Relaxed structures from a DFT study of a neutral Ga atom on Si's site in clean Si(001)-2×1, with its top layer of Ge

They can include metastable forms and reference structures, such as a clean host or a free molecule. Learned potentials proposed many of the starting structures, and made any amorphous part.

A slab (GaGe16H32Si207, net moment 1 μB), relaxed in r2SCAN+rVV10 with the first 64 atoms held:
256
Lattice="15.3748 0 0 0 15.3748 0 0 0 32.5" pbc="T T F"
H 1.133 1.922 6
H 2.711 1.922 6
H 4.977 1.922 6
H 6.554 1.922 6
H 8.82 1.922 6
H 10.398 1.922 6
H 12.664 1.922 6
H 14.242 1.922 6
H 1.133 5.766 6
H 2.711 5.766 6
H 4.977 5.766 6
H 6.554 5.766 6
H 8.82 5.766 6
H 10.398 5.766 6
H 12.664 5.766 6
H 14.242 5.766 6
H 1.133 9.609 6
H 2.711 9.609 6
H 4.977 9.609 6
H 6.554 9.609 6
H 8.82 9.609 6
H 10.398 9.609 6
H 12.664 9.609 6
H 14.242 9.609 6
H 1.133 13.453 6
H 2.711 13.453 6
H 4.977 13.453 6
H 6.554 13.453 6
H 8.82 13.453 6
H 10.398 13.453 6
H 12.664 13.453 6
H 14.242 13.453 6
Si 0 1.922 6.968
Si 3.844 1.922 6.968
Si 7.687 1.922 6.968
Si 11.531 1.922 6.968
Si 0 5.766 6.968
Si 3.844 5.766 6.968
Si 7.687 5.766 6.968
Si 11.531 5.766 6.968
Si 0 9.609 6.968
Si 3.844 9.609 6.968
Si 7.687 9.609 6.968
Si 11.531 9.609 6.968
Si 0 13.453 6.968
Si 3.844 13.453 6.968
Si 7.687 13.453 6.968
Si 11.531 13.453 6.968
Si 0 0 8.327
Si 3.844 0 8.327
Si 7.687 0 8.327
Si 11.531 0 8.327
Si 0 3.844 8.327
Si 3.844 3.844 8.327
Si 7.687 3.844 8.327
Si 11.531 3.844 8.327
Si 0 7.687 8.327
Si 3.844 7.687 8.327
Si 7.687 7.687 8.327
Si 11.531 7.687 8.327
Si 0 11.531 8.327
Si 3.844 11.531 8.327
Si 7.687 11.531 8.327
Si 11.531 11.531 8.327
Si 1.922 0 9.682
Si 5.766 0 9.687
Si 9.609 0 9.681
Si 13.453 0 9.687
Si 1.922 3.844 9.682
Si 5.766 3.844 9.687
Si 9.609 3.844 9.681
Si 13.453 3.844 9.687
Si 1.922 7.687 9.682
Si 5.766 7.687 9.687
Si 9.609 7.687 9.681
Si 13.453 7.687 9.687
Si 1.922 11.532 9.682
Si 5.766 11.531 9.687
Si 9.609 11.531 9.682
Si 13.452 11.531 9.687
Si 1.923 1.923 11.037
Si 5.766 1.922 11.047
Si 9.609 1.922 11.037
Si 13.452 1.922 11.047
Si 1.922 5.766 11.039
Si 5.766 5.766 11.048
Si 9.609 5.766 11.038
Si 13.452 5.765 11.048
Si 1.923 9.609 11.037
Si 5.767 9.609 11.047
Si 9.609 9.609 11.037
Si 13.452 9.609 11.047
Si 1.923 13.453 11.04
Si 5.766 13.453 11.048
Si 9.608 13.453 11.037
Si 13.451 13.453 11.047
Si 0.006 1.922 12.399
Si 3.839 1.923 12.4
Si 7.693 1.922 12.401
Si 11.524 1.923 12.401
Si 0.005 5.765 12.401
Si 3.839 5.766 12.402
Si 7.694 5.765 12.402
Si 11.524 5.766 12.402
Si 0.006 9.608 12.399
Si 3.84 9.608 12.4
Si 7.694 9.607 12.401
Si 11.524 9.609 12.401
Si 0.004 13.453 12.4
Si 3.84 13.453 12.403
Si 7.694 13.453 12.402
Si 11.523 13.454 12.402
Si 0.005 0.001 13.758
Si 3.834 0.003 13.76
Si 7.694 0.001 13.761
Si 11.516 0.002 13.76
Si 0.011 3.843 13.76
Si 3.84 3.844 13.761
Si 7.701 3.843 13.761
Si 11.523 3.845 13.762
Si 0.005 7.687 13.761
Si 3.833 7.688 13.761
Si 7.694 7.686 13.762
Si 11.516 7.688 13.761
Si 0.011 11.53 13.756
Si 3.842 11.529 13.76
Si 7.701 11.529 13.76
Si 11.523 11.531 13.76
Si 1.918 -0.001 15.134
Si 5.764 0.003 15.103
Si 9.604 0.003 15.141
Si 13.447 0.006 15.097
Si 1.926 3.843 15.136
Si 5.772 3.844 15.102
Si 9.612 3.845 15.142
Si 13.456 3.846 15.1
Si 1.918 7.686 15.136
Si 5.763 7.686 15.103
Si 9.604 7.687 15.142
Si 13.447 7.689 15.1
Si 1.926 11.529 15.13
Si 5.775 11.526 15.103
Si 9.612 11.529 15.14
Si 13.456 11.53 15.096
Si 5.769 13.452 16.449
Si 13.459 13.456 16.44
Si 1.918 1.919 16.5
Si 5.77 1.925 16.457
Si 9.606 1.925 16.512
Si 13.444 1.926 16.454
Si 1.922 5.764 16.503
Si 5.767 5.765 16.455
Si 9.607 5.766 16.512
Si 13.451 5.767 16.451
Si 1.921 9.611 16.498
Si 5.772 9.605 16.46
Si 9.607 9.607 16.511
Si 13.447 9.611 16.452
Si 1.929 13.449 16.497
Si 9.609 13.453 16.503
Si 3.868 1.912 17.831
Si 11.552 1.934 17.849
Si 15.342 1.925 17.832
Si 3.871 5.761 17.837
Si 7.658 5.765 17.847
Si 11.56 5.769 17.841
Si 15.347 5.767 17.833
Si 3.869 9.606 17.831
Si 11.555 9.609 17.844
Si 15.345 9.614 17.829
Si 3.876 13.442 17.834
Si 7.66 13.45 17.838
Si 11.566 13.459 17.823
Si 15.354 13.452 17.823
Si 7.661 1.933 17.853
Si 7.665 9.599 17.855
Si 7.662 -0.001 19.195
Si 11.601 0 19.189
Si 3.861 3.831 19.188
Si 15.3 3.846 19.191
Si 7.622 3.854 19.222
Si 11.538 3.859 19.215
Si 3.903 7.687 19.189
Si 7.664 7.674 19.223
Si 11.59 7.684 19.207
Si 15.348 7.694 19.186
Si 3.878 11.521 19.197
Si 7.627 11.531 19.202
Si 11.566 11.546 19.185
Si 15.319 11.536 19.187
Si 3.909 15.363 19.189
Si 15.357 15.371 19.18
Si 9.637 0.002 20.455
Si 1.889 3.837 20.453
Si 9.576 3.9 20.511
Si 1.939 7.687 20.455
Si 9.64 7.678 20.497
Si 1.905 11.525 20.458
Si 9.6 11.549 20.452
Si 1.947 15.369 20.455
Si 5.72 3.84 20.645
Si 13.422 3.855 20.645
Si 5.772 7.679 20.645
Si 13.483 7.697 20.637
Si 13.438 11.541 20.629
Si 5.788 15.356 20.639
Si 13.49 15.369 20.625
Si 5.747 11.509 20.653
Si 1.923 1.916 21.796
Si 9.634 1.937 21.78
Si 1.875 5.76 21.785
Si 1.933 9.605 21.803
Si 9.628 9.632 21.78
Si 1.927 13.448 21.796
Si 9.615 13.465 21.813
Si 9.599 5.79 21.923
Si 5.742 1.905 22.022
Si 13.477 1.914 22.007
Si 5.669 5.757 22.024
Si 13.459 5.782 22.039
Si 13.469 9.626 22.018
Si 5.766 13.435 22.037
Si 13.464 13.457 22.027
Si 5.79 9.587 22.053
Si 7.768 1.876 23.245
Si 3.757 1.784 23.31
Si 11.486 1.785 23.261
Si 0.081 2.045 23.297
Si 0.063 5.638 23.302
Si 3.696 5.893 23.28
Si 11.504 5.97 23.344
Si 3.779 9.466 23.309
Si 11.475 9.514 23.278
Si 0.083 9.741 23.296
Si 7.822 9.676 23.284
Si 7.756 13.241 23.318
Si 0.085 13.321 23.297
Si 3.766 13.568 23.301
Si 11.471 13.594 23.304
Ga 7.569 5.71 23.439
Ge 2.88 3.836 24.109
Ge 10.775 3.862 24.108
Ge 0.93 7.689 24.113
Ge 2.91 11.515 24.113
Ge 10.597 11.548 24.11
Ge 8.671 15.251 24.114
Ge 0.941 15.371 24.111
Ge 8.661 7.667 24.228
Ge 8.375 3.749 24.584
Ge 11.045 0.015 24.916
Ge 0.504 3.839 24.911
Ge 3.304 7.673 24.915
Ge 11.072 7.77 24.939
Ge 0.53 11.529 24.912
Ge 8.223 11.463 24.916
Ge 3.318 15.361 24.916

A slab (GaGe16H32Si207, net moment 1 μB), relaxed in r2SCAN+rVV10 with the first 64 atoms held:
256
Lattice="15.3748 0 0 0 15.3748 0 0 0 32.5" pbc="T T F"
H 1.133 1.922 6
H 2.711 1.922 6
H 4.977 1.922 6
H 6.554 1.922 6
H 8.82 1.922 6
H 10.398 1.922 6
H 12.664 1.922 6
H 14.242 1.922 6
H 1.133 5.766 6
H 2.711 5.766 6
H 4.977 5.766 6
H 6.554 5.766 6
H 8.82 5.766 6
H 10.398 5.766 6
H 12.664 5.766 6
H 14.242 5.766 6
H 1.133 9.609 6
H 2.711 9.609 6
H 4.977 9.609 6
H 6.554 9.609 6
H 8.82 9.609 6
H 10.398 9.609 6
H 12.664 9.609 6
H 14.242 9.609 6
H 1.133 13.453 6
H 2.711 13.453 6
H 4.977 13.453 6
H 6.554 13.453 6
H 8.82 13.453 6
H 10.398 13.453 6
H 12.664 13.453 6
H 14.242 13.453 6
Si 0 1.922 6.968
Si 3.844 1.922 6.968
Si 7.687 1.922 6.968
Si 11.531 1.922 6.968
Si 0 5.766 6.968
Si 3.844 5.766 6.968
Si 7.687 5.766 6.968
Si 11.531 5.766 6.968
Si 0 9.609 6.968
Si 3.844 9.609 6.968
Si 7.687 9.609 6.968
Si 11.531 9.609 6.968
Si 0 13.453 6.968
Si 3.844 13.453 6.968
Si 7.687 13.453 6.968
Si 11.531 13.453 6.968
Si 0 0 8.327
Si 3.844 0 8.327
Si 7.687 0 8.327
Si 11.531 0 8.327
Si 0 3.844 8.327
Si 3.844 3.844 8.327
Si 7.687 3.844 8.327
Si 11.531 3.844 8.327
Si 0 7.687 8.327
Si 3.844 7.687 8.327
Si 7.687 7.687 8.327
Si 11.531 7.687 8.327
Si 0 11.531 8.327
Si 3.844 11.531 8.327
Si 7.687 11.531 8.327
Si 11.531 11.531 8.327
Si 1.922 0 9.682
Si 5.766 0 9.687
Si 9.609 0 9.682
Si 13.452 0 9.687
Si 1.922 3.844 9.682
Si 5.766 3.844 9.687
Si 9.609 3.844 9.681
Si 13.453 3.844 9.687
Si 1.922 7.687 9.682
Si 5.766 7.687 9.687
Si 9.609 7.687 9.681
Si 13.453 7.687 9.687
Si 1.922 11.531 9.682
Si 5.766 11.531 9.687
Si 9.609 11.531 9.681
Si 13.453 11.531 9.687
Si 1.923 1.922 11.037
Si 5.767 1.923 11.047
Si 9.609 1.922 11.037
Si 13.452 1.923 11.047
Si 1.922 5.765 11.039
Si 5.766 5.766 11.048
Si 9.609 5.766 11.038
Si 13.452 5.766 11.048
Si 1.923 9.609 11.037
Si 5.766 9.609 11.047
Si 9.609 9.609 11.037
Si 13.452 9.609 11.048
Si 1.923 13.453 11.04
Si 5.766 13.453 11.047
Si 9.608 13.453 11.037
Si 13.451 13.453 11.047
Si 0.006 1.923 12.399
Si 3.84 1.923 12.4
Si 7.694 1.923 12.401
Si 11.524 1.923 12.401
Si 0.005 5.765 12.401
Si 3.839 5.766 12.402
Si 7.693 5.765 12.402
Si 11.524 5.766 12.402
Si 0.007 9.608 12.399
Si 3.839 9.609 12.401
Si 7.694 9.608 12.401
Si 11.524 9.608 12.402
Si 0.004 13.452 12.4
Si 3.841 13.453 12.403
Si 7.693 13.452 12.402
Si 11.523 13.453 12.402
Si 0.011 0.001 13.756
Si 3.842 0.003 13.76
Si 7.701 0.001 13.76
Si 11.523 0.001 13.76
Si 0.005 3.843 13.761
Si 3.833 3.844 13.761
Si 7.694 3.844 13.762
Si 11.516 3.844 13.761
Si 0.011 7.687 13.76
Si 3.84 7.688 13.761
Si 7.7 7.687 13.761
Si 11.523 7.687 13.762
Si 0.005 11.529 13.758
Si 3.834 11.529 13.761
Si 7.694 11.53 13.761
Si 11.516 11.53 13.76
Si 1.926 0.002 15.13
Si 5.775 0.005 15.103
Si 9.612 0.002 15.14
Si 13.455 0.001 15.097
Si 1.918 3.845 15.136
Si 5.763 3.845 15.103
Si 9.604 3.845 15.142
Si 13.446 3.843 15.1
Si 1.926 7.688 15.136
Si 5.771 7.687 15.102
Si 9.612 7.686 15.142
Si 13.456 7.686 15.1
Si 1.918 11.533 15.134
Si 5.764 11.529 15.103
Si 9.604 11.528 15.141
Si 13.447 11.525 15.097
Si 13.459 13.45 16.441
Si 5.769 13.454 16.45
Si 1.921 1.921 16.498
Si 5.772 1.926 16.459
Si 9.607 1.924 16.511
Si 13.447 1.921 16.451
Si 1.922 5.767 16.503
Si 5.767 5.766 16.456
Si 9.607 5.765 16.512
Si 13.451 5.764 16.451
Si 1.918 9.612 16.5
Si 5.769 9.606 16.457
Si 9.606 9.606 16.512
Si 13.444 9.605 16.454
Si 1.928 13.457 16.497
Si 9.609 13.453 16.503
Si 3.869 1.925 17.831
Si 11.555 1.922 17.844
Si 15.345 1.918 17.828
Si 3.87 5.77 17.837
Si 7.658 5.766 17.848
Si 11.559 5.761 17.841
Si 15.347 5.764 17.833
Si 3.868 9.618 17.831
Si 11.552 9.597 17.849
Si 15.342 9.607 17.831
Si 11.566 13.446 17.823
Si 3.875 13.463 17.834
Si 7.66 13.457 17.838
Si 15.354 13.455 17.824
Si 7.664 1.932 17.855
Si 7.661 9.599 17.853
Si 3.878 0.01 19.197
Si 7.627 0.001 19.202
Si 3.903 3.843 19.189
Si 11.59 3.846 19.207
Si 15.348 3.838 19.186
Si 7.664 3.857 19.223
Si 3.861 7.7 19.188
Si 7.622 7.677 19.222
Si 11.537 7.672 19.215
Si 15.3 7.686 19.191
Si 3.908 11.542 19.189
Si 7.661 11.532 19.196
Si 11.6 11.531 19.189
Si 15.357 11.535 19.18
Si 11.566 15.36 19.185
Si 15.319 15.371 19.187
Si 1.905 0.007 20.458
Si 1.939 3.843 20.455
Si 9.639 3.851 20.497
Si 9.576 7.63 20.511
Si 1.889 7.695 20.453
Si 1.947 11.537 20.456
Si 9.637 11.527 20.456
Si 9.6 15.356 20.452
Si 13.483 3.835 20.637
Si 5.772 3.853 20.645
Si 5.72 7.691 20.645
Si 13.422 7.676 20.644
Si 13.49 11.538 20.625
Si 5.787 11.55 20.639
Si 13.438 15.365 20.628
Si 5.746 0.022 20.653
Si 1.933 1.926 21.805
Si 9.628 1.897 21.781
Si 1.875 5.771 21.784
Si 1.923 9.615 21.797
Si 9.633 9.592 21.782
Si 9.615 13.44 21.812
Si 1.927 13.458 21.794
Si 9.599 5.739 21.921
Si 13.469 1.906 22.019
Si 13.459 5.75 22.038
Si 5.669 5.774 22.024
Si 5.741 9.627 22.022
Si 13.477 9.617 22.008
Si 5.765 13.471 22.037
Si 13.464 13.45 22.027
Si 5.789 1.944 22.053
Si 7.766 9.655 23.246
Si 0.083 1.788 23.298
Si 7.821 1.855 23.285
Si 11.476 2.021 23.279
Si 3.78 2.068 23.31
Si 3.696 5.641 23.279
Si 11.503 5.565 23.343
Si 0.064 5.89 23.301
Si 0.08 9.483 23.298
Si 11.487 9.749 23.262
Si 3.757 9.75 23.312
Si 3.765 13.341 23.3
Si 11.471 13.315 23.303
Si 0.085 13.582 23.297
Si 7.756 13.665 23.318
Ga 7.569 5.821 23.439
Ge 2.91 0.019 24.113
Ge 0.93 3.839 24.114
Ge 2.88 7.698 24.109
Ge 10.776 7.673 24.109
Ge 0.94 11.532 24.112
Ge 8.671 11.655 24.113
Ge 10.596 15.362 24.11
Ge 8.661 3.864 24.228
Ge 8.374 7.782 24.584
Ge 0.53 -0.001 24.912
Ge 8.222 0.068 24.916
Ge 11.071 3.765 24.939
Ge 3.304 3.862 24.915
Ge 0.504 7.689 24.91
Ge 3.317 11.548 24.917
Ge 11.045 11.52 24.916

A slab (GaGe16H32Si207, net moment 1 μB), relaxed in r2SCAN+rVV10 with the first 64 atoms held:
256
Lattice="15.3748 0 0 0 15.3748 0 0 0 32.5" pbc="T T F"
H 1.133 1.922 6
H 2.711 1.922 6
H 4.977 1.922 6
H 6.554 1.922 6
H 8.82 1.922 6
H 10.398 1.922 6
H 12.664 1.922 6
H 14.242 1.922 6
H 1.133 5.766 6
H 2.711 5.766 6
H 4.977 5.766 6
H 6.554 5.766 6
H 8.82 5.766 6
H 10.398 5.766 6
H 12.664 5.766 6
H 14.242 5.766 6
H 1.133 9.609 6
H 2.711 9.609 6
H 4.977 9.609 6
H 6.554 9.609 6
H 8.82 9.609 6
H 10.398 9.609 6
H 12.664 9.609 6
H 14.242 9.609 6
H 1.133 13.453 6
H 2.711 13.453 6
H 4.977 13.453 6
H 6.554 13.453 6
H 8.82 13.453 6
H 10.398 13.453 6
H 12.664 13.453 6
H 14.242 13.453 6
Si 0 1.922 6.968
Si 3.844 1.922 6.968
Si 7.687 1.922 6.968
Si 11.531 1.922 6.968
Si 0 5.766 6.968
Si 3.844 5.766 6.968
Si 7.687 5.766 6.968
Si 11.531 5.766 6.968
Si 0 9.609 6.968
Si 3.844 9.609 6.968
Si 7.687 9.609 6.968
Si 11.531 9.609 6.968
Si 0 13.453 6.968
Si 3.844 13.453 6.968
Si 7.687 13.453 6.968
Si 11.531 13.453 6.968
Si 0 0 8.327
Si 3.844 0 8.327
Si 7.687 0 8.327
Si 11.531 0 8.327
Si 0 3.844 8.327
Si 3.844 3.844 8.327
Si 7.687 3.844 8.327
Si 11.531 3.844 8.327
Si 0 7.687 8.327
Si 3.844 7.687 8.327
Si 7.687 7.687 8.327
Si 11.531 7.687 8.327
Si 0 11.531 8.327
Si 3.844 11.531 8.327
Si 7.687 11.531 8.327
Si 11.531 11.531 8.327
Si 1.922 0 9.682
Si 5.766 0 9.687
Si 9.609 0 9.682
Si 13.453 0.001 9.687
Si 1.922 3.844 9.682
Si 5.765 3.844 9.687
Si 9.609 3.844 9.682
Si 13.453 3.844 9.687
Si 1.922 7.688 9.682
Si 5.766 7.687 9.687
Si 9.609 7.688 9.682
Si 13.453 7.688 9.687
Si 1.922 11.531 9.682
Si 5.765 11.531 9.687
Si 9.609 11.532 9.682
Si 13.453 11.531 9.687
Si 1.922 1.922 11.038
Si 5.766 1.922 11.047
Si 9.61 1.922 11.038
Si 13.453 1.923 11.048
Si 1.922 5.766 11.038
Si 5.766 5.766 11.048
Si 9.61 5.766 11.038
Si 13.453 5.766 11.048
Si 1.922 9.609 11.038
Si 5.766 9.609 11.047
Si 9.61 9.61 11.038
Si 13.454 9.61 11.048
Si 1.922 13.453 11.038
Si 5.766 13.453 11.047
Si 9.61 13.453 11.039
Si 13.453 13.453 11.046
Si 0.006 1.923 12.402
Si 3.839 1.924 12.401
Si 7.693 1.923 12.401
Si 11.525 1.925 12.402
Si 0.006 5.767 12.401
Si 3.838 5.767 12.402
Si 7.693 5.766 12.402
Si 11.526 5.767 12.402
Si 0.006 9.609 12.402
Si 3.839 9.609 12.401
Si 7.693 9.609 12.401
Si 11.525 9.611 12.402
Si 0.005 13.454 12.4
Si 3.839 13.454 12.402
Si 7.692 13.453 12.402
Si 11.527 13.455 12.401
Si 0.004 0 13.759
Si 3.833 0.001 13.76
Si 7.694 0.001 13.76
Si 11.52 0.001 13.759
Si 0.013 3.845 13.761
Si 3.839 3.845 13.761
Si 7.701 3.844 13.761
Si 11.526 3.846 13.761
Si 0.007 7.687 13.761
Si 3.833 7.688 13.761
Si 7.695 7.688 13.761
Si 11.52 7.689 13.761
Si 0.013 11.532 13.759
Si 3.839 11.53 13.76
Si 7.701 11.53 13.76
Si 11.528 11.533 13.76
Si 1.917 0 15.134
Si 5.762 0.004 15.101
Si 9.606 0.002 15.136
Si 13.449 0.006 15.101
Si 1.927 3.847 15.138
Si 5.77 3.846 15.101
Si 9.613 3.847 15.139
Si 13.458 3.848 15.101
Si 1.92 7.689 15.139
Si 5.763 7.687 15.1
Si 9.606 7.689 15.138
Si 13.449 7.689 15.101
Si 1.927 11.534 15.136
Si 5.77 11.53 15.102
Si 9.615 11.535 15.136
Si 13.459 11.531 15.101
Si 13.454 13.456 16.446
Si 1.918 1.921 16.499
Si 5.766 1.925 16.455
Si 9.612 1.922 16.501
Si 13.452 1.928 16.455
Si 1.926 5.768 16.507
Si 5.768 5.766 16.454
Si 9.608 5.768 16.508
Si 13.454 5.769 16.453
Si 1.922 9.612 16.503
Si 5.768 9.606 16.456
Si 9.616 9.614 16.501
Si 13.458 9.609 16.454
Si 1.926 13.455 16.503
Si 5.768 13.453 16.451
Si 9.608 13.455 16.504
Si 3.863 1.923 17.83
Si 7.666 1.931 17.833
Si 11.557 1.93 17.839
Si 15.348 1.932 17.838
Si 3.875 5.768 17.841
Si 7.66 5.769 17.841
Si 11.558 5.769 17.838
Si 15.349 5.771 17.836
Si 3.869 9.608 17.837
Si 7.669 9.616 17.832
Si 11.562 9.609 17.837
Si 15.353 9.611 17.842
Si 3.876 13.457 17.839
Si 7.658 13.457 17.84
Si 11.559 13.459 17.83
Si 15.349 13.456 17.829
Si 3.911 0.005 19.199
Si 7.659 0.008 19.194
Si 11.595 0.004 19.191
Si 15.351 0.002 19.186
Si 3.871 3.838 19.195
Si 7.616 3.843 19.202
Si 11.546 3.851 19.203
Si 15.313 3.855 19.2
Si 3.919 7.689 19.206
Si 7.664 7.696 19.198
Si 11.598 7.688 19.2
Si 15.364 7.687 19.203
Si 3.877 11.53 19.196
Si 7.625 11.531 19.202
Si 11.561 11.537 19.186
Si 15.317 11.539 19.192
Si 1.942 0.003 20.457
Si 9.631 0.01 20.456
Si 1.901 3.861 20.467
Si 9.576 3.868 20.477
Si 1.958 7.675 20.479
Si 9.635 7.686 20.468
Si 1.905 11.534 20.458
Si 9.595 11.537 20.457
Si 5.792 0.016 20.649
Si 13.48 0.002 20.632
Si 5.735 3.858 20.628
Si 13.425 3.852 20.64
Si 5.801 7.704 20.632
Si 13.485 7.691 20.64
Si 13.431 11.542 20.632
Si 5.743 11.535 20.652
Si 1.919 1.929 21.787
Si 9.612 1.929 21.797
Si 9.618 5.781 21.847
Si 1.929 9.612 21.798
Si 9.617 9.615 21.794
Si 1.925 13.456 21.8
Si 9.613 13.461 21.795
Si 1.911 5.76 21.853
Si 5.763 1.945 22.042
Si 13.454 1.923 22.017
Si 13.454 5.773 22.037
Si 13.461 9.622 22.017
Si 5.769 13.462 22.044
Si 13.457 13.46 22.029
Ga 5.761 5.766 22.115
Si 5.773 9.6 22.053
Si 11.461 1.812 23.283
Si 3.747 1.855 23.291
Si 0.071 2.04 23.285
Si 7.77 2.08 23.305
Si 0.047 5.62 23.322
Si 11.481 5.919 23.317
Si 3.76 9.493 23.312
Si 11.47 9.501 23.287
Si 0.08 9.726 23.282
Si 7.788 9.721 23.302
Si 0.078 13.317 23.301
Si 7.773 13.332 23.297
Si 3.769 13.617 23.304
Si 11.458 13.598 23.297
Si 7.791 5.658 23.369
Si 3.739 5.943 23.378
Ge 8.648 0.017 24.102
Ge 10.63 3.863 24.135
Ge 0.903 7.676 24.138
Ge 10.597 11.547 24.109
Ge 2.894 11.558 24.107
Ge 0.94 15.37 24.107
Ge 2.834 3.892 24.15
Ge 8.706 7.687 24.168
Ge 3.315 0.044 24.913
Ge 11.021 0.024 24.907
Ge 0.454 3.815 24.928
Ge 11.089 7.728 24.928
Ge 0.519 11.518 24.906
Ge 8.224 11.532 24.916
Ge 8.278 3.841 24.951
Ge 3.248 7.733 24.972
